Relaxed structures: Pnma SrHfO3(010) on Cmc21 SrBi2Ta2O9(100)

1 cell of SrHfO3(010) on 1 of SrBi2Ta2O9(100), with [001] along [001]; the film is strained by −4.2% and −4.3% in the plane and +3.4% along its normal. The learned potential PET-MAD placed the film on the substrate, for up to three pairs of terminations. DFT then relaxed up to 6 Å on each side of the interface, with the rest of the substrate held and the rest of the film rigid, and the same atoms of each slab alone.

The interface (8 Bi, 10 Hf, 66 O, 14 Sr and 8 Ta atoms), relaxed in r2SCAN+rVV10:
106
Lattice="5.518 0 0 0 5.5331 0 0 0 60.48" pbc="T T F"
O 1.393 0.342 7.398
O 4.155 5.213 7.398
Bi 5.297 0.95 8.508
Bi 2.537 4.596 8.496
O 2.872 0.779 9.809
O 0.115 4.758 9.809
O 4.294 2.709 11.548
Ta 2.834 1.353 11.61
O 1.533 2.82 11.554
Ta 0.074 4.178 11.608
O 1.445 0.042 12.068
O 4.205 5.49 12.069
Sr 0.034 1.392 13.686
O 2.891 1.611 13.686
O 0.132 3.922 13.686
Sr 2.792 4.141 13.686
O 1.41 0.084 15.399
O 4.169 5.449 15.399
Ta 2.833 1.373 15.787
O 4.364 2.648 15.787
O 1.605 2.885 15.787
Ta 0.073 4.16 15.787
O 2.911 1.032 17.636
O 0.152 4.501 17.636
Bi 5.305 1.216 18.63
Bi 2.546 4.317 18.63
O 4.055 2.712 19.842
O 1.296 2.821 19.842
O 1.296 0.055 19.907
O 4.055 5.478 19.907
Bi 2.546 1.55 21.119
Bi 5.305 3.983 21.119
O 0.152 1.734 22.113
O 2.911 3.799 22.113
O 1.605 0.118 23.962
Ta 0.073 1.393 23.962
Ta 2.833 4.14 23.962
O 4.364 5.415 23.962
O 4.169 2.682 24.35
O 1.41 2.851 24.35
O 0.132 1.156 26.063
Sr 2.792 1.375 26.063
Sr 0.034 4.158 26.063
O 2.891 4.378 26.063
O 4.195 2.724 27.693
O 1.437 2.805 27.678
Ta 0.103 1.407 28.129
O 1.518 0.036 28.198
Ta 2.863 4.108 28.163
O 4.293 5.49 28.233
O 0.076 2.022 29.934
O 2.728 3.583 29.952
Bi 0.697 3.733 31.073
Bi 3.487 1.512 31.563
O 1.579 2.216 32.196
O 4.385 3.278 32.239
O 3.259 0.461 33.467
O 0.479 5.306 33.906
Hf 1.456 1.499 34.228
Hf 4.266 4.238 34.154
O 2.768 3.016 34.623
O 5.509 2.714 34.689
O 4.198 4.639 36.235
O 1.644 1.156 36.263
Sr 4.12 1.567 36.291
Sr 1.382 4.2 36.272
O 5.334 2.604 38.103
Hf 1.466 1.489 38.366
O 2.594 3.194 38.379
Hf 4.269 4.346 38.35
O 0.517 5.272 38.358
O 3.223 0.491 38.619
O 1.237 1.462 40.467
Sr 4.241 1.665 40.464
O 4.528 4.233 40.466
Sr 1.525 4.43 40.465
O 3.197 0.466 42.349
O 2.571 3.23 42.35
Hf 1.503 1.534 42.569
Hf 4.264 4.302 42.568
O 5.33 2.606 42.794
O 0.438 5.371 42.796
Sr 4.282 1.406 44.674
O 1.767 1.603 44.677
Sr 1.483 4.171 44.675
O 3.998 4.371 44.676
O 5.331 2.605 46.557
O 0.442 5.366 46.562
Hf 1.504 1.533 46.78
Hf 4.263 4.301 46.778
O 3.198 0.464 47.003
O 2.575 3.226 47.01
O 1.275 1.484 48.881
Sr 4.253 1.656 48.878
O 4.494 4.253 48.88
Sr 1.515 4.422 48.879
O 3.252 0.527 50.849
O 2.519 3.291 50.848
Hf 1.494 1.54 51.024
Hf 4.275 4.307 51.023
O 5.258 2.542 51.143
O 0.511 5.308 51.144
Sr 4.205 1.44 53.017
Sr 1.567 4.208 53.017
O 1.679 1.612 53.092
O 4.086 4.38 53.09

The strained slab of Pnma SrHfO3(010) alone (10 Hf, 30 O and 10 Sr atoms), relaxed in r2SCAN+rVV10:
50
Lattice="5.518 0 0 0 5.5331 0 0 0 33.6" pbc="T T F"
O 2.578 3.259 7.177
O 3.208 0.5 7.255
Hf 1.577 1.558 7.563
Hf 4.195 4.316 7.561
O 0.328 5.532 7.724
O 5.457 2.773 7.78
Sr 4.338 1.427 9.489
Sr 1.431 4.205 9.476
O 1.83 1.618 9.557
O 3.939 4.373 9.555
O 5.322 2.633 11.421
O 0.441 5.402 11.404
Hf 1.51 1.571 11.664
Hf 4.257 4.336 11.663
O 3.212 0.512 11.889
O 2.553 3.28 11.889
O 1.238 1.506 13.755
Sr 4.242 1.709 13.752
O 4.529 4.277 13.755
Sr 1.525 4.474 13.753
O 3.198 0.51 15.637
O 2.571 3.274 15.638
Hf 1.504 1.578 15.857
Hf 4.264 4.346 15.856
O 5.33 2.65 16.082
O 0.438 5.415 16.084
Sr 4.283 1.45 17.962
O 1.768 1.647 17.965
Sr 1.484 4.215 17.963
O 3.998 4.415 17.965
O 5.331 2.649 19.845
O 0.443 5.41 19.85
Hf 1.505 1.577 20.068
Hf 4.264 4.345 20.066
O 3.198 0.508 20.291
O 2.575 3.27 20.298
O 1.275 1.528 22.169
Sr 4.253 1.7 22.166
O 4.494 4.297 22.169
Sr 1.516 4.466 22.167
O 3.253 0.571 24.137
O 2.519 3.335 24.136
Hf 1.494 1.584 24.313
Hf 4.276 4.351 24.311
O 5.259 2.586 24.431
O 0.512 5.352 24.432
Sr 4.205 1.484 26.305
Sr 1.567 4.252 26.305
O 1.68 1.656 26.38
O 4.087 4.424 26.378

The interface (8 Bi, 10 Hf, 66 O, 14 Sr and 8 Ta atoms), relaxed in r2SCAN+rVV10:
106
Lattice="5.518 0 0 0 5.5331 0 0 0 60.48" pbc="T T F"
O 1.393 0.342 7.427
O 4.155 5.213 7.427
Bi 5.297 0.95 8.536
Bi 2.537 4.596 8.524
O 2.872 0.779 9.837
O 0.115 4.758 9.837
Ta 2.834 1.353 11.638
O 4.294 2.709 11.577
O 1.533 2.82 11.583
Ta 0.074 4.178 11.637
O 1.445 0.042 12.097
O 4.205 5.49 12.098
Sr 0.034 1.392 13.714
O 2.891 1.611 13.714
O 0.132 3.922 13.714
Sr 2.792 4.141 13.714
O 1.41 0.084 15.427
O 4.169 5.449 15.427
Ta 2.833 1.373 15.816
O 4.364 2.648 15.816
O 1.605 2.885 15.816
Ta 0.073 4.16 15.816
O 2.911 1.032 17.664
O 0.152 4.501 17.664
Bi 5.305 1.216 18.659
Bi 2.546 4.317 18.659
O 1.296 0.055 19.936
O 4.055 2.712 19.87
O 1.296 2.821 19.87
O 4.055 5.478 19.936
Bi 2.546 1.55 21.147
Bi 5.305 3.983 21.147
O 0.152 1.734 22.142
O 2.911 3.799 22.142
O 1.605 0.118 23.991
Ta 0.073 1.393 23.99
Ta 2.833 4.14 23.99
O 4.364 5.415 23.991
O 4.169 2.682 24.379
O 1.41 2.851 24.379
O 0.132 1.156 26.092
Sr 2.792 1.375 26.092
Sr 0.034 4.158 26.092
O 2.891 4.378 26.092
O 1.424 2.82 27.73
O 4.199 2.718 27.759
O 1.539 0.062 28.203
Ta 0.096 1.401 28.168
Ta 2.85 4.12 28.193
O 4.316 5.472 28.235
O 0.123 1.923 30.018
O 2.76 3.648 29.986
Bi 0.303 3.881 30.889
Bi 3.024 1.777 31.632
O 4.37 3.196 32.236
O 1.531 3.019 32.314
O 3.101 1.395 33.81
Sr 0.145 1.814 34.014
Sr 2.935 4.439 33.973
O 0.272 4.92 33.971
O 1.367 2.843 35.804
O 4.138 3.432 35.934
Hf 0.295 4.603 35.956
Hf 3.012 1.733 36.054
O 2.093 5.511 36.064
O 4.772 0.756 36.292
O 2.835 1.82 38.121
O 0.491 4.449 38.144
Sr 3.093 4.609 38.125
Sr 0.292 1.912 38.159
O 4.754 0.705 40.023
O 4.127 3.468 40.024
Hf 3.059 1.773 40.243
Hf 0.302 4.541 40.242
O 1.994 0.077 40.47
O 1.368 2.845 40.468
Sr 0.32 1.644 42.348
Sr 3.039 4.409 42.349
O 3.324 1.842 42.351
O 0.036 4.61 42.35
O 1.998 0.072 44.236
O 1.369 2.843 44.231
Hf 3.061 1.772 44.454
Hf 0.302 4.54 44.452
O 4.754 0.703 44.677
O 4.131 3.464 44.684
O 2.794 1.701 46.561
Sr 0.279 1.904 46.558
O 0.566 4.471 46.56
Sr 3.081 4.669 46.559
O 4.754 0.705 48.443
O 4.127 3.468 48.444
Hf 3.057 1.773 48.654
Hf 0.303 4.541 48.653
O 2.016 0.05 48.886
O 1.345 2.818 48.879
Sr 0.361 1.655 50.84
O 3.345 1.823 50.762
Sr 3.004 4.423 50.844
O 0.018 4.585 50.761
O 1.905 0.185 52.608
O 1.464 2.953 52.599
Hf 3.123 1.769 52.764
Hf 0.243 4.534 52.763
O 4.766 0.717 53.05
O 4.121 3.482 53.071

The strained slab of Pnma SrHfO3(010) alone (10 Hf, 30 O and 10 Sr atoms), relaxed in r2SCAN+rVV10:
50
Lattice="5.518 0 0 0 5.5331 0 0 0 33.6" pbc="T T F"
O 3.218 1.885 7.227
O 0.14 4.652 7.227
Sr 0.242 1.738 7.316
Sr 3.114 4.504 7.316
O 2.065 0.062 9.186
O 1.292 2.828 9.186
Hf 3.045 1.829 9.3
Hf 0.313 4.596 9.3
O 4.803 0.811 9.46
O 4.074 3.577 9.461
O 2.831 1.781 11.434
Sr 0.283 1.944 11.447
O 0.526 4.549 11.434
Sr 3.074 4.709 11.447
O 4.751 0.753 13.322
O 4.125 3.516 13.322
Hf 3.057 1.821 13.541
Hf 0.3 4.589 13.54
O 1.992 0.125 13.769
O 1.365 2.893 13.766
Sr 0.318 1.692 15.647
O 3.321 1.89 15.649
Sr 3.037 4.457 15.647
O 0.034 4.658 15.649
O 1.996 0.12 17.535
O 1.367 2.891 17.53
Hf 3.058 1.82 17.752
Hf 0.299 4.588 17.75
O 4.752 0.75 17.976
O 4.129 3.512 17.983
O 2.791 1.749 19.859
Sr 0.277 1.952 19.857
O 0.564 4.519 19.859
Sr 3.079 4.717 19.858
O 4.751 0.753 21.742
O 4.125 3.516 21.742
Hf 3.055 1.821 21.952
Hf 0.3 4.588 21.951
O 2.014 0.098 22.184
O 1.343 2.866 22.177
Sr 0.358 1.702 24.138
O 3.343 1.871 24.06
Sr 3.002 4.471 24.142
O 0.016 4.633 24.06
O 1.903 0.233 25.907
O 1.461 3.001 25.897
Hf 3.12 1.817 26.062
Hf 0.24 4.582 26.061
O 4.764 0.765 26.348
O 4.118 3.53 26.369
